Relaxed crystal structures

NiPtS2 (Pmna), relaxed in HSE06:
{"group": "Pmna", "cell": {"a": 5.941, "b": 4.816, "c": 4.827}, "sites": [["Pt", "2a", 0, 0, 0], ["Ni", "2c", 0.5, 0.5, 0], ["S", "4g", 0.25, 0.2682, 0.25]]}

PtS (R-3c), relaxed in HSE06:
{"group": "R-3c", "cell": {"a": 10.78, "c": 8.095}, "sites": [["Pt", "18d", 0.5, 0, 0], ["S", "18e", 0.3967, 0, 0.25]]}

PdPtS2 (R-3), relaxed in HSE06:
{"group": "R-3", "cell": {"a": 10.737, "c": 8.155}, "sites": [["Pt", "9e", 0.5, 0, 0], ["Pd", "9d", 0.5, 0, 0.5], ["S", "18f", 0.3975, -0.0006, 0.2493]]}

PtS (I4/mmm), relaxed in HSE06:
{"group": "I4/mmm", "cell": {"a": 7.734, "c": 11.919}, "sites": [["Pt", "4c", 0, 0.5, 0], ["Pt", "4e", 0, 0, 0.1123], ["Pt", "8f", 0.25, 0.25, 0.25], ["S", "16n", 0, 0.2923, 0.1428]]}
